Relaxed surfaces of ZnMg3InGa7Te16 (P-4)

Miller indices refer to the conventional cell with roughly a = 8.8 Å, c = 11.8 Å. A slab's termination, or an adsorbate's site, needn't be the most stable one. Unless it was free, the lattice is the bulk crystal's, which may come from another functional.

A (111) slab (14 Ga, 2 In, 6 Mg, 32 Te and 2 Zn atoms), relaxed in r2SCAN with the first 24 atoms held:
56
Lattice="12.3818 0 0 6.1909 13.4554 0 0 0 24.0181" pbc="T T F"
Te 10.933 3.203 9.938
Te 7.799 9.837 9.95
Te 14.059 9.886 9.954
Te 4.724 3.243 10.081
Mg 3.095 1.04 10.601
Mg 9.286 1.021 10.591
Zn 6.191 7.758 10.596
Mg 12.382 7.758 10.596
Te 16.952 12.203 11.247
Te 7.721 5.644 11.311
Te 10.87 12.285 11.309
Te 13.93 5.572 11.351
Te 1.467 1.886 12.7
Te 4.583 8.429 12.667
Te 10.705 8.461 12.704
Te 7.64 1.746 12.75
Ga 3.095 6.332 13.343
Ga 9.286 6.337 13.346
In 6.191 13.062 13.344
Ga 12.382 13.062 13.344
Te 4.642 4.266 13.87
Te 7.812 10.853 13.852
Te 13.893 10.951 13.883
Te 10.852 4.275 13.953
Te 7.962 4.707 7.003
Te 14.081 4.528 7.147
Te 17.163 11.166 7.057
Te 10.894 11.266 7.142
Te 7.876 0.25 8.213
In 6.612 2.701 8.21
Te 10.919 7.119 8.245
Te 1.572 0.354 8.263
Ga 12.828 2.68 8.339
Ga 9.696 9.382 8.331
Ga 15.947 9.363 8.344
Te 4.769 7.077 8.386
Ga 9.275 5.244 9.191
Ga 6.158 11.86 9.172
Ga 12.401 11.881 9.192
Ga 3.088 5.197 9.264
Ga 3.055 2.311 14.803
Ga 6.162 8.946 14.792
Ga 12.304 8.961 14.814
Ga 9.222 2.301 14.907
Te 4.759 0.36 15.435
Te 14.05 7.038 15.432
Te 7.912 7.07 15.456
Te 10.916 0.381 15.605
Zn 12.853 4.711 15.57
Mg 6.57 4.686 15.791
Mg 9.722 11.35 15.765
Mg 15.838 11.395 15.785
Te 1.711 2.929 16.877
Te 4.882 9.437 16.927
Te 7.936 2.772 17.041
Te 11.155 9.478 17.016

A (100) slab (14 Ga, 2 In, 6 Mg, 32 Te and 2 Zn atoms), relaxed in r2SCAN with the first 28 atoms held:
56
Lattice="8.7553 0 0 0 11.9466 0 0 0 29.8623" pbc="T T F"
Te 6.471 4.347 11.612
Te 2.097 10.353 11.566
Mg 4.378 0 11.656
Te 2.284 4.347 11.701
Mg 0 5.984 11.656
Ga 4.378 5.973 11.656
Te 6.658 10.353 11.747
Ga 0 11.944 11.656
Te 4.422 7.6 13.75
Te 0.055 1.548 13.815
Ga 2.173 9.008 13.829
Te 4.287 1.594 13.937
Ga 6.55 2.938 13.861
Te 8.647 7.701 13.851
Te 2.183 4.246 15.925
Zn 0 0 16.034
Ga 4.378 0.003 16.034
In 0 5.973 16.034
Mg 4.378 5.963 16.034
Te 6.536 10.399 15.979
Te 6.572 4.246 16.143
Te 2.219 10.399 16.089
Te 4.468 1.594 18.131
Ga 2.205 2.938 18.207
Te 0.109 7.701 18.218
Ga 6.582 9.008 18.239
Te 8.7 1.548 18.253
Te 4.333 7.6 18.318
Te 6.514 4.708 6.068
Te 2.167 10.573 6.618
Te 2.139 4.16 7.13
Te 6.587 10.357 7.247
Mg 4.516 5.563 7.649
In 8.506 5.58 7.59
Zn 0.174 11.577 7.819
Ga 4.19 11.434 7.869
Te 4.526 1.619 9.32
Te 0.181 7.634 9.357
Te 8.695 1.578 9.505
Ga 2.23 2.912 9.487
Te 4.366 7.575 9.513
Ga 6.636 8.957 9.515
Te 6.537 4.436 20.192
Te 2.169 10.402 20.269
Te 2.293 4.351 20.427
Ga 4.394 5.958 20.423
Ga 0.02 11.921 20.427
Te 6.674 10.334 20.503
Mg 4.419 0.089 20.585
Mg 0.031 6.065 20.57
Ga 6.538 2.534 21.988
Ga 2.155 8.475 22.035
Te 0.095 1.557 22.467
Te 4.439 7.437 22.541
Te 4.413 1.609 22.863
Te 0.034 7.515 22.896

A (100) slab (14 Ga, 2 In, 6 Mg, 32 Te and 2 Zn atoms), relaxed in r2SCAN with the first 28 atoms held:
56
Lattice="8.7553 0 0 0 11.9466 0 0 0 29.8623" pbc="T T F"
Te 6.471 4.347 11.612
Te 2.097 10.353 11.566
Mg 4.378 0 11.656
Te 2.284 4.347 11.701
Mg 0 5.984 11.656
Ga 4.378 5.973 11.656
Te 6.658 10.353 11.747
Ga 0 11.944 11.656
Te 4.422 7.6 13.75
Te 0.055 1.548 13.815
Ga 2.173 9.008 13.829
Te 4.287 1.594 13.937
Ga 6.55 2.938 13.861
Te 8.647 7.701 13.851
Te 2.183 4.246 15.925
Zn 0 0 16.034
Ga 4.378 0.003 16.034
In 0 5.973 16.034
Mg 4.378 5.963 16.034
Te 6.536 10.399 15.979
Te 6.572 4.246 16.143
Te 2.219 10.399 16.089
Te 4.468 1.594 18.131
Ga 2.205 2.938 18.207
Te 0.109 7.701 18.218
Ga 6.582 9.008 18.239
Te 8.7 1.548 18.253
Te 4.333 7.6 18.318
Te 6.519 4.632 6.122
Te 2.183 10.549 6.651
Te 2.145 4.158 7.125
Te 6.592 10.36 7.242
In 8.507 5.561 7.612
Mg 4.521 5.549 7.668
Zn 0.182 11.567 7.832
Ga 4.204 11.44 7.879
Te 4.539 1.625 9.327
Te 0.186 7.635 9.356
Te 8.692 1.579 9.503
Ga 2.234 2.91 9.484
Te 4.358 7.576 9.513
Ga 6.636 8.954 9.512
Te 6.538 4.433 20.193
Te 2.168 10.396 20.276
Te 2.291 4.356 20.425
Ga 4.396 5.958 20.427
Ga 0.021 11.921 20.431
Te 6.671 10.339 20.501
Mg 4.414 0.088 20.582
Mg 0.028 6.066 20.57
Ga 6.537 2.53 21.99
Ga 2.151 8.469 22.046
Te 0.093 1.554 22.476
Te 4.44 7.439 22.546
Te 4.392 1.626 22.848
Te 0.012 7.529 22.888

A (112) slab (21 Ga, 3 In, 9 Mg, 48 Te and 3 Zn atoms), relaxed in r2SCAN with the first 28 atoms held:
84
Lattice="12.3818 0 0 0 17.2055 0 0 0 25.3693" pbc="T T F"
Te 4.57 7.844 11.518
Te 4.642 16.69 11.469
Te 10.852 16.672 11.55
Ga 3.095 1.61 11.628
Ga 9.286 1.614 11.633
Te 10.87 7.901 11.603
Mg 3.095 10.207 11.623
Mg 9.286 10.222 11.638
Ga 3.096 14.566 11.65
Te 4.583 3.814 11.658
Te 10.705 3.832 11.703
Te 4.742 12.484 11.701
Ga 9.286 14.534 11.681
Te 10.915 12.475 11.85
Te 7.812 5.732 13.556
Te 1.512 5.815 13.616
Ga 6.213 3.652 13.745
Ga 12.359 3.653 13.745
Te 1.608 1.561 13.832
Ga 0 7.987 13.78
In 6.191 7.987 13.78
Te 7.739 14.277 13.797
Te 1.53 14.358 13.782
Zn 0 16.59 13.78
Mg 6.191 16.59 13.78
Te 7.868 1.606 13.852
Te 1.449 10.204 13.901
Te 7.658 10.353 13.897
Te 4.432 17.048 6.464
Te 10.452 17.034 6.491
Te 10.981 12.558 6.927
Te 10.696 3.921 7.131
Te 4.992 12.595 7.126
Te 4.737 8.148 7.245
Te 4.758 3.908 7.318
Te 10.812 8.186 7.365
Ga 9.476 1.688 7.747
Mg 9.58 14.7 7.684
Ga 3.477 1.674 7.779
Mg 3.586 14.779 7.789
Ga 3.52 6.097 8.035
Ga 9.594 6.097 8.05
Te 1.654 10.236 9.191
Te 7.749 10.322 9.267
In 12.229 12.422 9.322
Mg 12.368 3.781 9.437
Ga 6.14 8.278 9.442
Ga 6.098 12.433 9.393
Te 1.544 1.474 9.477
Te 7.628 1.554 9.546
Ga 12.379 8.26 9.457
Zn 6.253 3.828 9.579
Te 1.56 6.048 9.646
Te 1.48 14.767 9.609
Te 7.7 6.043 9.738
Te 7.623 14.661 9.662
Te 4.591 12.188 15.641
Te 10.827 12.207 15.649
Te 4.663 3.403 15.843
Te 10.809 3.356 15.832
Ga 3.142 14.342 15.886
Ga 9.357 14.329 15.87
Te 10.728 16.626 15.904
Mg 9.237 5.778 16.007
Te 10.951 8.018 16.024
Ga 9.228 10.042 16.004
Te 4.417 16.67 15.999
Mg 3.017 5.824 16.057
Ga 3.002 9.975 16.089
Te 4.755 8.008 16.187
Zn 6.558 12.069 17.32
Ga 6.636 3.519 17.535
Ga 6.49 16.518 17.508
Mg 0.374 11.978 17.562
Ga 0.249 16.46 17.637
In 0.428 3.483 17.749
Te 7.795 14.349 18.059
Te 1.699 14.382 18.147
Te 7.948 10.163 18.215
Te 7.818 5.531 18.342
Te 1.856 9.939 18.358
Te 1.83 5.589 18.505
Te 7.514 1.334 18.59
Te 0.996 1.136 19.099

A (110) slab (14 Ga, 2 In, 6 Mg, 32 Te and 2 Zn atoms), relaxed in r2SCAN with the first 20 atoms held:
56
Lattice="11.9466 0 0 0 12.3818 0 0 0 26.9496" pbc="T T F"
Ga 2.938 0.023 11.942
Ga 0.003 3.095 11.942
Mg 5.963 3.095 11.942
Ga 2.938 6.168 11.943
Mg 5.984 9.286 11.942
Ga 11.944 9.286 11.942
Te 10.399 1.53 13.43
Te 10.353 7.739 13.361
Te 7.701 10.915 13.417
Te 1.594 4.514 13.489
Te 7.6 4.742 13.526
Te 1.548 10.774 13.508
Te 4.246 1.621 13.571
Te 4.347 7.702 13.589
Zn 0 0 15.038
In 5.973 0 15.038
Mg 0 6.191 15.038
Ga 5.973 6.191 15.038
Ga 9.008 9.286 15.015
Ga 9.008 3.096 15.06
Te 10.598 1.653 6.91
Te 7.493 4.42 7.011
Te 10.604 7.781 7.229
Te 7.43 10.674 7.324
Ga 9.14 3.017 8.454
Ga 9.097 9.202 8.7
Mg 11.5 0.318 9.015
In 6.469 5.793 9.078
Zn 11.43 6.529 9.261
Ga 6.519 11.993 9.268
Te 4.237 4.602 10.233
Te 4.352 10.901 10.243
Te 7.713 1.569 10.359
Te 1.585 1.654 10.374
Te 10.292 4.515 10.443
Te 1.545 7.79 10.385
Te 7.746 7.716 10.503
Te 10.306 10.754 10.526
Te 1.642 1.466 16.524
Te 4.287 4.753 16.458
Te 4.186 10.825 16.515
Te 1.686 7.734 16.62
Te 7.596 7.658 16.569
Te 10.393 10.861 16.648
Te 7.683 1.517 16.707
Te 10.348 4.617 16.775
Ga 0.503 3.409 17.706
Ga 0.501 9.674 17.743
Mg 5.498 2.762 17.927
Mg 5.477 8.882 17.955
Ga 3.083 6.206 18.415
Ga 3.033 12.374 18.395
Te 1.487 4.59 19.696
Te 1.363 10.896 19.756
Te 4.559 1.284 19.938
Te 4.589 7.449 20.016
